Relaxed structures: amorphous Al39Ta31Ti30 oxide

A learned potential made each cell by melting and quenching, and DFT then relaxed it at 0 K.

A cell of the glass, with its volume free (Al13O67Ta11Ti10), relaxed in r2SCAN+rVV10:
101
Lattice="10.4625 0 0 0 10.4625 0 0 0 10.4625" pbc="T T T"
O 0.878 7.199 0.05
O 1.488 4.833 0.069
O 9.187 4.872 0.198
O 3.284 2.835 0.252
O 6.483 4.618 0.339
O 8.565 8.851 0.326
Al 9.318 3.047 0.471
O 3.461 9.642 0.529
Ti 6.495 2.212 0.577
Al 1.533 2.986 0.586
O 5.048 0.882 0.767
Ti 2.582 6.317 0.835
Al 1.889 10.266 0.974
O 4.121 5.293 1.206
O 7.348 0.858 1.444
Al 4.641 8.605 1.37
O 1.951 1.407 1.572
O 0.565 9.337 1.616
Ta 7.702 5.211 1.676
O 8.064 3.088 1.799
O 0.249 3.393 1.791
O 7.37 7.009 1.783
Ti 3.78 1.805 1.902
O 5.291 3 1.89
O 3.343 7.645 2.045
O 1.531 6.134 2.551
O 5.789 8.906 2.626
Al 0.421 4.793 2.81
Ti 4.735 4.413 3.002
O 9.249 5.43 3.009
Al 7.464 8.329 3.019
O 3.867 0.302 3.143
O 9.63 0.657 3.122
Ta 7.9 1.501 3.223
O 3.104 3.156 3.194
O 6.585 4.846 3.217
O 9.33 8.189 3.223
Ta 0.047 9.544 3.621
Al 2.574 7.116 3.664
Al 5.598 10.285 3.75
O 6.12 1.501 3.862
O 4.03 6.009 3.901
O 1.884 8.824 3.985
O 7.458 9.949 4.016
O 1.407 0.932 4.337
O 1.055 4.394 4.369
O 8.249 2.871 4.453
Ti 8.919 6.319 4.68
O 7.486 7.581 4.73
O 4.967 3.853 4.77
Ta 2.034 2.689 4.856
Ta 3.068 10.3 4.996
O 4.816 9.619 5.19
Ti 6.858 3.847 5.266
O 9.699 9.539 5.533
O 8.29 5.021 5.643
O 2.49 6.768 5.645
O 3.36 1.583 5.748
Ti 4.16 5.454 5.692
O 10.412 6.468 5.652
Al 7.815 9.162 5.676
O 2.823 4.254 6.084
O 0.629 3.042 6.158
O 6.021 5.39 6.208
Ti 0.948 5.04 6.31
O 2.465 9.34 6.51
O 7.74 0.241 6.602
O 6.649 2.811 6.798
Al 9.624 0.117 7.069
O 4.477 6.918 7.087
Al 6.241 6.768 7.231
O 7.307 8.175 7.194
O 0.83 0.715 7.404
Ta 2.695 7.577 7.529
O 9.165 1.821 7.687
O 10.227 4.484 7.931
Ta 7.318 1.579 7.993
Ti 0.541 2.54 8.027
O 1.558 6.051 7.95
Al 2.054 10.188 8.228
O 2.175 3.078 8.309
O 1.166 8.525 8.347
O 3.742 9.046 8.495
O 9.189 9.584 8.542
O 3.35 0.939 8.714
O 4.575 4.358 8.75
O 6.625 10.228 8.818
Al 3.78 2.741 8.998
O 6.48 6.666 9.002
O 5.537 1.912 9.134
O 9.283 7.131 9.097
Ta 7.478 8.45 9.262
Ta 0.052 5.67 9.412
Ta 4.76 10.343 9.536
O 3.501 6.76 9.715
O 7.943 2.394 9.784
O 0.199 2.479 9.942
Ti 5.037 5.552 9.894
O 1.13 10.324 9.862
Ta 10.373 8.801 10.013
O 5.75 8.664 10.395

A cell of the glass, with its volume free (Al14O66Ta10Ti10), relaxed in r2SCAN+rVV10:
100
Lattice="10.738 0 0 0 10.738 0 0 0 10.738" pbc="T T T"
Ti 6.782 7.249 0.01
O 5.419 3.352 0.149
O 6.372 0.602 0.371
O 5.573 8.748 0.468
O 1.234 0.375 0.621
O 5.721 5.948 0.62
O 8.058 8.693 0.606
O 0.154 4.533 0.941
O 0.192 8.577 0.883
Al 6.153 2.185 1.181
Ti 1.935 4.219 1.349
O 3.14 7.927 1.304
Al 6.801 9.842 1.366
Ti 1.817 9.33 1.545
Ta 9.195 3.933 1.582
O 3.417 5.378 1.561
O 9.91 1.937 1.827
O 2.202 2.492 1.904
O 7.628 2.636 2.07
Ti 0.742 1.16 2.225
O 8.227 5.446 2.2
O 5.029 1.966 2.502
O 8.027 10.541 2.542
O 3.105 10.497 2.578
Ti 2.847 6.85 2.747
O 0.266 10.236 2.848
O 5.897 9.566 2.92
Al 8.564 1.396 2.995
O 1.552 8.182 3.143
Al 3.284 1.685 3.207
O 1.507 5.473 3.173
O 10.028 3.886 3.417
Al 7.436 5.491 3.785
O 6.344 4.177 3.854
O 4.148 7.455 3.906
O 1.634 1.461 3.989
Al 0.022 8.863 4.042
O 3.71 3.234 4.114
Ta 4.291 9.747 4.128
Ta 5.665 2.548 4.327
Ti 7.331 9.947 4.326
O 7.158 1.305 4.378
O 9.632 1.272 4.441
Ta 0.017 5.311 4.421
O 8.789 8.716 4.363
O 4.37 0.849 4.568
O 6.688 6.728 4.816
O 10.598 7.211 4.756
O 8.803 5.516 4.895
Al 0.494 0.911 5.123
Al 4.979 6.788 5.335
O 5.81 9.427 5.331
O 3.081 9.342 5.46
O 0.473 9.9 5.516
Ti 8.57 7.282 5.701
Al 3.594 3.751 5.758
O 3.865 5.461 5.928
O 0.7 4.716 6.015
O 8.11 10.523 6.049
O 5.201 3.105 6.162
Ta 8.751 1.607 6.307
O 0.038 2.045 6.476
O 7.634 3.014 6.518
Al 1.793 9.308 6.591
O 2.595 2.755 6.747
O 4.851 7.352 6.992
O 7.64 8.248 6.955
O 9.633 6.674 7.135
O 1.672 7.668 7.158
Ta 1.087 3.241 7.68
Al 6.184 3.476 7.657
Al 3.845 5.967 7.738
Ta 0.609 6.304 7.829
Al 5.955 8.509 7.789
Al 8.383 9.927 7.75
O 1.818 10.46 7.886
O 8.953 0.92 8
O 2.131 5.061 7.995
O 7.326 4.726 8.266
O 10.374 4.425 8.359
O 6.072 1.927 8.534
O 4.796 4.572 8.48
O 6.792 10.006 8.478
O 4.527 9.38 8.757
O 9.576 9.206 8.875
O 1.146 2.09 9.142
O 6.274 7.365 9.125
Ti 8.746 4.905 9.198
Ti 5.629 0.461 9.325
O 3.68 6.642 9.472
Ta 2.118 0.443 9.565
O 0.289 6.879 9.557
O 3.826 1.031 9.732
O 8.564 6.493 10.239
Ti 4.037 8.331 10.176
O 2.459 9.37 10.339
O 2.665 4.015 10.439
Ta 4.413 4.825 10.441
Ta 9.692 8.124 10.352
O 8.55 3.716 10.519

A cell of the glass, with its volume free (Al13O67Ta11Ti10), relaxed in r2SCAN+rVV10:
101
Lattice="10.6981 0 0 0 10.6981 0 0 0 10.6981" pbc="T T T"
O 9.012 3.786 0.013
Al 4.544 10.285 0.01
O 1.678 7.756 0.051
O 0.653 10.034 0.125
Al 8.65 2.012 0.234
Al 9.367 5.488 0.419
O 4.009 4.623 0.54
O 6.151 9.76 0.522
Al 2.186 4.648 0.742
O 5.244 7.129 0.763
Al 1.938 9.275 1.22
O 7.249 1.75 1.316
O 3.766 9.295 1.321
O 2.049 2.965 1.362
Al 2.896 1.413 1.463
O 9.952 1.939 1.538
O 0.317 4.81 1.504
O 9.741 6.789 1.576
Ti 8.794 8.383 1.631
O 2.428 6.046 1.901
Al 5.415 8.675 1.886
Al 0.413 3.14 2.048
Ta 4.412 5.789 2.025
O 9.333 10.102 1.959
O 4.544 1.33 2.081
O 1.717 0.26 2.173
Al 0.741 6.616 2.234
O 7.112 8.085 2.335
O 6.294 5.247 2.397
O 0.954 8.469 2.508
Ti 10.591 0.486 2.632
Ta 6.309 1.28 2.803
O 4.608 7.529 3.269
O 6.128 10.054 3.287
O 0.66 2.304 3.56
O 4.127 4.78 3.602
O 9.082 8.25 3.834
O 8.087 1.163 3.9
O 6.057 2.82 3.921
O 0.453 6.637 3.986
Al 0.104 8.599 4.124
Ta 6.359 4.665 4.178
Ta 7.277 8.659 4.278
O 10.418 10.464 4.364
O 8.171 4.452 4.667
O 6.723 6.841 4.676
O 3.298 2.786 5.074
Ti 4.836 7.197 5.152
Ta 1.528 2.376 5.303
O 1.48 4.497 5.314
Al 3.453 4.558 5.349
O 3.054 6.393 5.486
O 1.857 0.532 5.6
Ta 8.841 0.797 5.573
Ti 1.049 6.298 5.626
O 5.742 8.843 5.636
O 9.977 2.584 5.719
O 5.243 5.249 5.666
O 0.9 8.449 5.718
O 8.072 9.765 5.662
Ta 9.164 4.256 6.317
O 10.067 5.867 6.329
O 7.532 1.641 6.655
Ti 0.966 10.082 6.707
O 4.202 7.797 6.989
O 10.142 0.256 7.097
O 4.786 0.313 7.183
O 1.465 2.627 7.233
O 3.391 4.607 7.274
O 7.629 4.565 7.355
Al 3.339 6.38 7.494
Ta 5.399 9.198 7.644
O 1.624 6.69 7.666
O 4.876 2.602 7.916
Ti 6.387 1.495 8.133
O 1.91 0.06 8.207
O 9.882 3.865 8.179
O 6.909 10.258 8.442
O 0.088 8.915 8.494
Ta 3.577 1.044 8.664
O 6.303 7.785 8.71
Ta 0.875 3.316 8.835
Ti 4.15 4.154 8.911
O 4.148 6.133 9.063
O 4.162 9.535 9.08
Ti 7.802 4.247 9.187
Ta 0.733 7.308 9.233
O 7.525 2.398 9.315
O 2.89 2.77 9.326
O 5.941 4.532 9.322
Ti 10.629 10.66 9.427
O 10.041 6.221 9.646
O 5.229 1.023 9.726
O 0.302 1.837 9.738
O 1.602 4.864 9.78
Ti 5.905 6.461 9.849
O 8.873 0.387 10.101
Al 7.532 9.87 10.084
O 7.664 5.803 10.351
O 3.035 0.597 10.584
O 8.472 8.503 10.594

A cell of the glass, with its volume free (Al14O68Ta10Ti11), relaxed in r2SCAN+rVV10:
103
Lattice="10.7328 0 0 0 10.7328 0 0 0 10.7328" pbc="T T T"
O 1.16 1.267 0.227
O 8.562 10.11 0.367
Ta 8.965 4.323 0.621
O 6.23 4.857 0.682
Ti 1.232 7.42 0.791
O 2.126 9.135 0.809
Ta 8.393 7.978 0.905
Ti 4.947 0.892 1.129
O 3.88 7.112 1.214
O 9.635 1.416 1.349
Al 2.304 4.442 1.343
O 10.218 7.819 1.313
O 4.728 9.832 1.58
O 6.913 7.071 1.749
O 6.75 1.045 1.832
O 1.466 5.888 1.922
O 3.876 4.591 1.988
Ta 5.217 5.857 2
O 1.423 3.14 2.1
Ti 0.702 1.592 2.186
O 3.856 1.617 2.196
Ta 8.337 0.271 2.293
Ti 3.771 8.543 2.346
O 9.072 4.149 2.459
O 7.792 9.138 2.464
O 10.349 10.09 3.038
O 5.064 7.688 3.34
O 2.09 8.082 3.304
O 1.752 0.745 3.389
Al 6.819 7.999 3.468
Al 1.52 6.124 3.713
O 5.611 5.22 3.752
Al 3.42 1.365 3.921
O 10.355 2.092 3.876
Al 9.848 3.816 3.987
O 8.087 6.893 3.989
Ti 0.473 8.92 4.049
O 0.046 7.052 4.098
O 8.144 0.357 4.164
O 0.677 4.559 4.291
O 4.224 2.895 4.384
O 4.292 10.703 4.475
O 2.777 5.51 4.883
Ti 0.655 1.114 5.134
O 6.764 8.84 5.12
Ta 4.516 4.503 5.184
O 8.852 4.676 5.17
Ti 9.289 6.61 5.19
O 9.531 8.709 5.379
O 1.288 9.921 5.429
O 2.375 1.593 5.484
Ta 8.318 10.079 5.799
Al 5.06 10.653 5.987
O 6.216 3.841 6.075
Ti 1.358 4.516 6.131
O 6.652 0.65 6.212
O 4.986 6.252 6.187
O 9.801 0.565 6.296
O 0.445 2.745 6.461
O 0.071 5.796 6.459
Al 7.791 4.597 6.624
O 7.766 6.495 6.621
O 4.475 9.031 6.612
O 3.272 3.724 6.744
Ta 5.997 7.651 6.688
Al 6.733 2.284 6.785
O 8.378 2.872 6.976
Ta 2.507 9.36 7.04
O 1.481 7.878 7.117
Al 2.741 1.881 7.176
O 4.23 0.85 7.333
Al 9.78 1.956 7.481
O 7.629 9.282 7.456
O 1.787 0.222 7.847
O 1.73 5.182 7.983
Al 0.652 6.601 8.085
O 6.017 2.399 8.336
O 9.672 6.988 8.387
O 7.496 4.819 8.498
O 6.133 7.28 8.454
Al 3.07 4.288 8.693
O 8.715 0.691 8.765
O 2.557 2.535 8.773
Ti 8.011 6.635 8.75
O 2.952 8.988 8.88
O 10.614 2.099 9.014
O 4.705 4.752 9.048
Al 4.885 1.202 9.052
Ti 7.609 10.021 9.211
O 6.019 10.619 9.469
Ta 6.145 3.829 9.77
O 0.147 9.987 9.795
O 1.117 6.993 9.876
O 7.793 8.223 9.875
Al 1.204 2.867 9.966
Ta 2.092 10.235 9.992
O 3.667 0.509 10.235
Ti 9.971 0.725 10.228
O 2.352 4.207 10.391
O 7.935 3.067 10.486
O 5.209 2.333 10.555
O 10.619 3.933 10.729
O 8.614 6.11 10.722

A cell of the glass, with its volume free (Al13O67Ta11Ti10), relaxed in r2SCAN+rVV10:
101
Lattice="10.5813 0 0 0 10.5813 0 0 0 10.5813" pbc="T T T"
O 2.11 6.2 0.1
Al 7.796 6.789 0.152
O 3.41 4.202 0.374
O 2.453 8.993 0.413
O 10.282 0.981 0.496
O 8.16 8.534 0.47
Ta 6.836 2.146 0.861
O 9.458 6.291 0.896
O 5.033 1.168 1.087
O 6.014 3.884 1.079
Ta 9.238 9.903 1.19
O 9.849 3.914 1.276
Ta 0.692 2.389 1.354
O 6.578 6.545 1.419
O 2.309 1.542 1.472
O 0.259 9.04 1.49
O 7.702 0.586 1.71
Ta 2.99 5.421 1.799
O 3.671 7.372 1.949
O 1.493 4.244 2.266
Ta 2.037 8.633 2.256
Ta 10.384 5.563 2.359
Ti 3.812 1.072 2.522
O 1.476 6.652 2.542
Ti 5.464 7.323 2.53
O 5.962 9.05 2.483
O 7.518 2.951 2.737
O 4.612 5.227 2.747
Al 6.266 4.336 2.863
O 3.173 9.954 2.934
O 10.332 1.811 2.977
O 8.793 9.46 3.12
Ti 6.906 10.291 3.398
O 3.593 2.418 3.614
O 9.712 6.797 3.66
O 5.515 0.918 3.758
O 9.659 4.38 3.777
O 7.166 5.533 3.895
O 0.994 8.978 3.924
Ta 8.959 2.474 4.1
O 5.373 7.206 4.439
O 5.66 3.813 4.562
Ti 9.739 8.667 4.645
O 7.972 0.992 4.707
Al 4.895 2.235 4.883
Ti 8.775 5.701 5.016
O 6.631 9.408 5.04
Ta 5.717 5.613 5.445
O 3.392 8.352 5.436
Al 1.833 8.921 5.524
O 8.241 3.568 5.641
O 8.491 7.583 5.556
O 10.44 2.31 5.671
Al 5.045 8.622 5.686
O 9.871 10.103 5.691
O 0.562 7.82 6.068
O 3.668 2.145 6.231
O 4.094 5.043 6.187
O 6.175 1.947 6.297
O 10.155 5.337 6.305
O 1.962 10.549 6.294
Ti 6.886 0.117 6.431
Al 0.349 0.731 6.383
O 7.362 5.68 6.484
O 4.994 10.251 6.59
Al 3.254 3.693 6.918
Al 10.487 3.686 6.851
O 5.721 7.388 6.879
Al 3.495 0.559 7.1
Al 7.658 7.49 7.193
Ta 7.402 3.059 7.296
O 1.562 3.775 7.437
O 7.492 9.32 7.52
Ti 0.194 6.859 7.606
O 7.959 1.257 7.798
O 0.2 1.111 8.078
O 6.124 4.151 8.067
O 9.151 7.223 8.109
O 9.242 3.394 8.164
O 2.165 6.233 8.214
O 3.652 3.776 8.638
Al 5.262 7.326 8.612
O 3.912 8.405 8.644
O 0.86 8.416 8.659
O 3.51 0.785 8.792
O 0.096 5.325 9.122
Ti 9.442 1.335 9.16
O 6.911 7.541 9.186
Ta 2.007 4.605 9.364
Al 7.423 9.288 9.373
Ta 2.367 7.838 9.485
O 4.845 5.964 9.608
O 5.851 2.292 9.707
O 8.868 10.279 9.704
Al 4.839 0.77 9.849
Ti 5.174 4.217 9.762
O 6.032 10.149 9.797
O 7.794 5.174 9.925
O 0.926 3.177 10.13
Ti 9.35 4.403 10.056
O 8.344 2.546 10.347

A cell of the glass, with its volume free (Al13O67Ta11Ti10), relaxed in r2SCAN+rVV10:
101
Lattice="10.6911 0 0 0 10.6911 0 0 0 10.6911" pbc="T T T"
O 0.186 1.911 0.287
Ta 9.938 6.546 0.632
Ta 1.896 2.794 0.833
Al 5.04 8.666 0.786
O 0.448 10.263 0.76
O 6.037 4.349 0.878
O 6.532 9.544 1.039
O 3.475 5.385 1.121
Al 6.924 6.052 1.12
O 0.755 7.501 1.088
O 5.494 7.033 1.195
Al 1.68 8.974 1.22
O 3.819 2.919 1.32
O 8.132 7.572 1.28
Ta 9.515 0.987 1.386
O 3.417 8.463 1.514
O 8.111 2.204 1.626
O 8.867 9.939 1.702
O 1.126 3.897 2.066
Ti 3.663 6.676 2.278
O 2.25 1.437 2.359
Ti 7.035 3.478 2.501
O 10.054 5.826 2.568
O 7.462 5.291 2.673
Ti 7.557 9.011 2.8
O 5.149 0.751 2.887
Ti 3.981 2.134 3.037
O 1.528 9.557 2.957
O 10.42 1.107 3.056
Al 0.918 5.176 3.225
O 2.192 6.352 3.203
O 5.482 3.325 3.555
O 5.807 8.959 3.563
Al 8.691 6.073 3.66
Ta 1.396 0.472 3.791
O 4.812 6.318 3.843
O 8.137 7.702 3.813
O 7.923 3.204 4.107
O 8.028 10.339 4.071
O 3.181 3.402 4.363
O 3.308 0.722 4.51
Ti 4.91 10.487 4.461
Ti 4.471 4.733 4.78
O 3.779 8.71 4.843
O 0.736 4.598 4.878
Al 5.351 7.783 4.866
O 9.093 5.793 5.323
O 6.16 1.071 5.358
O 1.052 1.853 5.51
Ti 6.816 2.846 5.49
O 1.13 9.947 5.474
O 1.153 7.192 5.605
Al 2.245 8.524 5.642
O 6.409 6.802 5.891
Ta 7.738 10.305 5.9
Ti 2.175 3.693 6.103
O 5.738 4.285 6.125
O 3.348 5.234 6.058
O 5.832 9.426 6.118
Ti 0.181 5.867 6.187
O 8.285 8.644 6.387
O 9.313 0.577 6.505
Al 8.199 6.837 6.502
Ta 0.57 0.572 6.796
O 7.901 2.606 6.868
O 3.069 2.738 7.248
O 2.77 8.68 7.317
O 1.081 4.7 7.446
Al 5.837 5.883 7.387
O 9.804 6.918 7.392
O 7.607 5.691 7.742
O 7.189 0.195 7.855
O 2.066 0.542 7.934
O 4.958 7.482 7.874
Ta 5.658 9.445 8.13
O 4.628 0.26 8.243
O 0.096 9.729 8.23
Ta 8.527 1.529 8.41
O 10.501 1.57 8.455
Al 10.513 8.019 8.512
Al 3.508 1.599 8.596
O 1.293 7.086 8.776
Ta 3.131 7.83 8.887
O 5.747 5.073 9.072
Al 1.523 5.29 9.128
Al 7.54 4.735 9.216
O 7.097 8.804 9.231
O 8.034 3.032 9.349
O 3.321 5.896 9.269
O 4.559 2.759 9.466
Ta 0.947 0.205 9.726
O 4.556 8.902 9.802
O 2.259 3.874 10.018
O 9.57 8.039 10.005
O 2.048 9.219 10.022
O 8.786 0.329 10.103
O 2.5 1.253 10.164
O 0.069 5.334 10.203
Ta 4.44 4.362 10.361
O 8.166 5.569 10.613
Ti 8.111 9.17 10.671
